Relaxed structures: Pnma LaYO3(110) on P63/mmc MoSe2(0001)

1 cell of LaYO3(110) on 6 of MoSe2(0001), with [001] along [1-100]; the film is strained by −2.3% and −4.9% in the plane and +3.1% along its normal. The learned potential PET-MAD placed the film on the substrate, for up to three pairs of terminations. DFT then relaxed up to 6 Å on each side of the interface, with the rest of the substrate held and the rest of the film rigid, and the same atoms of each slab alone.

The interface (16 La, 24 Mo, 48 O, 48 Se and 16 Y atoms), relaxed in r2SCAN+rVV10:
152
Lattice="0 5.733 0 -9.9299 0 0 0 0 60.48" pbc="T T F"
Se -8.27 0.955 7.313
Se -4.96 0.955 7.313
Se -1.65 0.955 7.313
Se -9.925 3.822 7.313
Se -6.615 3.822 7.313
Se -3.305 3.822 7.313
Mo -9.927 1.91 8.967
Mo -6.617 1.91 8.967
Mo -3.307 1.91 8.967
Mo -8.272 4.777 8.967
Mo -4.962 4.777 8.967
Mo -1.652 4.777 8.967
Se -8.273 0.954 10.616
Se -4.963 0.954 10.616
Se -1.653 0.954 10.616
Se -9.928 3.821 10.616
Se -6.617 3.821 10.616
Se -3.308 3.821 10.616
Se -6.62 1.911 13.901
Se -3.31 1.911 13.901
Se 0 1.911 13.901
Se -8.275 4.777 13.901
Se -4.965 4.777 13.901
Se -1.655 4.777 13.901
Mo -8.275 0.956 15.56
Mo -4.965 0.956 15.56
Mo -1.655 0.956 15.56
Mo -6.62 3.822 15.56
Mo -3.31 3.822 15.56
Mo 0 3.822 15.56
Se -6.62 1.911 17.22
Se -3.31 1.911 17.22
Se 0 1.911 17.22
Se -8.275 4.777 17.22
Se -4.965 4.777 17.22
Se -1.655 4.777 17.22
Se -8.275 0.956 20.464
Se -4.965 0.956 20.464
Se -1.655 0.956 20.464
Se -6.62 3.822 20.464
Se -3.31 3.822 20.464
Se 0 3.822 20.464
Mo -6.62 1.911 22.123
Mo -3.31 1.911 22.123
Mo 0 1.911 22.123
Mo -8.275 4.777 22.123
Mo -4.965 4.777 22.123
Mo -1.655 4.777 22.123
Se -8.275 0.956 23.782
Se -4.965 0.956 23.782
Se -1.655 0.956 23.782
Se -6.62 3.822 23.782
Se -3.31 3.822 23.782
Se 0 3.822 23.782
Se -9.918 0.009 27.077
Se -6.627 0.01 27.067
Se -3.295 0.013 27.057
Se -8.279 2.877 27.077
Se -4.968 2.876 27.059
Se -1.639 2.882 27.073
Mo -9.922 1.913 28.736
Mo -6.627 1.916 28.722
Mo -3.303 1.924 28.708
Mo -8.27 4.784 28.736
Mo -4.96 4.8 28.705
Mo -1.644 4.797 28.73
Se -4.981 2.892 30.336
Se -9.922 0.005 30.402
Se -6.605 0.012 30.394
Se -3.308 0.003 30.366
Se -8.271 2.869 30.401
Se -1.642 2.886 30.378
La -3.546 1.937 33.044
O -1.548 0.748 33.083
O -3.449 4.167 33.097
O -5.895 2.603 33.526
Y -5.384 4.625 34.074
Y -9.926 1.685 34.181
O -4.152 0.689 34.889
La -2.155 4.904 35.013
O -7.113 5.547 34.985
O -1.706 2.576 35.255
O -0.086 0.164 35.592
O -8.71 2.761 35.628
La -6.514 1.902 35.677
O -4.539 3.686 35.899
Y -8.409 4.718 36.575
Y -3.382 1.91 36.67
O -2.399 0.07 37.298
O -5.217 1.182 37.642
La -0.228 1.794 37.628
O -6.871 3.687 37.856
O -8.15 0.736 37.989
O -9.803 4.003 38.207
La -4.828 4.693 38.161
O -2.778 2.973 38.491
Y -6.664 1.915 39.173
Y -1.697 4.781 39.175
O -0.604 0.863 39.826
O -3.559 5.526 40.141
La -8.507 4.874 40.187
O -5.172 3.021 40.389
O -6.476 0.146 40.502
La -3.133 2.006 40.705
O -8.089 2.664 40.752
O -1.113 3.718 41.065
Y -0.017 1.915 41.721
Y -4.982 4.78 41.721
O -8.851 0.11 42.378
O -1.875 1.168 42.689
La -6.832 1.822 42.736
O -3.488 3.686 42.946
O -4.79 0.812 43.047
O -6.404 4.035 43.301
La -1.454 4.691 43.255
O -9.358 2.968 43.614
Y -3.3 1.915 44.269
Y -8.264 4.781 44.27
O -7.171 0.863 44.921
O -0.196 5.526 45.237
La -5.143 4.874 45.282
O -1.808 3.021 45.484
O -3.112 0.146 45.597
La -9.699 2.006 45.801
O -4.726 2.664 45.848
O -7.679 3.718 46.16
Y -6.583 1.915 46.816
Y -1.618 4.78 46.816
O -5.488 0.11 47.474
O -8.431 1.149 47.76
La -3.447 1.832 47.804
O -0.13 3.611 47.998
O -1.413 0.837 48.11
La -8.056 4.68 48.336
O -3.06 4.047 48.362
O -5.901 2.947 48.704
Y -4.909 4.794 49.325
Y -9.814 1.861 49.407
O -3.76 0.862 50.024
La -1.781 4.762 50.327
O -8.223 3.041 50.445
O -9.587 5.639 50.388
O -6.728 5.554 50.437
La -6.149 2.074 50.983
O -1.252 2.659 50.954
O -4.189 3.618 51.209
Y -8.2 4.667 51.748
Y -2.976 1.729 51.838
O -2.413 5.477 52.505
O -4.893 1.158 52.859
O -6.601 3.801 52.864
La -4.579 4.741 53.221

The strained slab of Pnma LaYO3(110) alone (16 La, 48 O and 16 Y atoms), relaxed in r2SCAN+rVV10:
80
Lattice="0 5.733 0 -9.9299 0 0 0 0 33.6" pbc="T T F"
La -3.636 1.914 6.667
O -1.618 0.88 6.908
O -3.419 4.1 6.898
O -5.872 2.62 7.285
Y -5.334 4.614 7.92
Y -0.05 1.765 8.027
O -4.114 0.741 8.617
La -2.146 4.94 8.805
O -7.064 5.541 8.808
O -1.615 2.655 9.235
O -0.07 0.18 9.367
O -8.655 2.784 9.413
La -6.503 1.908 9.466
O -4.528 3.718 9.731
Y -8.401 4.736 10.38
Y -3.374 1.931 10.465
O -2.397 0.084 11.093
O -5.217 1.194 11.431
La -0.224 1.818 11.444
O -6.871 3.705 11.671
O -8.143 0.753 11.789
O -9.793 4.025 12.016
La -4.83 4.708 11.98
O -2.781 2.98 12.306
Y -6.66 1.928 12.976
Y -1.694 4.794 12.978
O -0.601 0.877 13.629
O -3.556 5.54 13.944
La -8.503 4.887 13.99
O -5.168 3.034 14.192
O -6.473 0.159 14.305
La -3.13 2.019 14.508
O -8.086 2.677 14.555
O -1.109 3.731 14.868
Y -0.013 1.928 15.524
Y -4.979 4.793 15.524
O -8.848 0.123 16.182
O -1.871 1.181 16.492
La -6.829 1.835 16.539
O -3.485 3.699 16.749
O -4.786 0.825 16.85
O -6.401 4.048 17.105
La -1.451 4.704 17.058
O -9.355 2.981 17.417
Y -3.297 1.928 18.072
Y -8.26 4.794 18.073
O -7.167 0.877 18.724
O -0.192 5.54 19.04
La -5.14 4.887 19.085
O -1.804 3.034 19.287
O -3.109 0.159 19.4
La -9.696 2.019 19.604
O -4.722 2.677 19.651
O -7.676 3.731 19.963
Y -6.58 1.928 20.619
Y -1.615 4.793 20.62
O -5.484 0.123 21.277
O -8.427 1.162 21.564
La -3.443 1.845 21.607
O -0.127 3.624 21.801
O -1.41 0.85 21.913
La -8.052 4.693 22.139
O -3.057 4.06 22.166
O -5.898 2.96 22.507
Y -4.905 4.807 23.128
Y -9.811 1.874 23.21
O -3.756 0.875 23.827
La -1.778 4.775 24.13
O -8.219 3.054 24.249
O -6.724 5.567 24.24
O -9.584 5.652 24.191
La -6.145 2.087 24.786
O -1.249 2.673 24.757
O -4.185 3.631 25.012
Y -2.972 1.742 25.641
Y -8.196 4.68 25.551
O -2.409 5.49 26.308
O -4.889 1.171 26.662
O -6.597 3.814 26.668
La -4.576 4.754 27.024
